Relaxed crystal structures

GdPt5Sb (R-3), relaxed in r2SCAN:
{"group": "R-3", "cell": {"a": 5.354, "c": 31.014}, "sites": [["Gd", "3a", 0, 0, 0], ["Gd", "3b", 0, 0, 0.5], ["Pt", "6c", 0, 0, 0.1661], ["Pt", "6c", 0, 0, 0.3137], ["Pt", "18f", 0.002, 0.4481, 0.5735], ["Sb", "6c", 0, 0, 0.3948]]}

Hf4ZrMnSb2 (I4/mcm), relaxed in r2SCAN:
{"group": "I4/mcm", "cell": {"a": 10.998, "c": 5.511}, "sites": [["Hf", "16k", 0.0724, 0.2042, 0], ["Zr", "4b", 0, 0.5, 0.25], ["Mn", "4a", 0, 0, 0.25], ["Sb", "8h", 0.1645, 0.6645, 0]]}

Ti2FeCoSb2 (R3m), relaxed in r2SCAN:
{"group": "R3m", "cell": {"a": 4.172, "c": 20.605}, "sites": [["Ti", "3a", 0, 0, 0], ["Ti", "3a", 0, 0, 0.5024], ["Fe", "3a", 0, 0, 0.1272], ["Co", "3a", 0, 0, 0.6263], ["Sb", "3a", 0, 0, 0.2519], ["Sb", "3a", 0, 0, 0.7494]]}
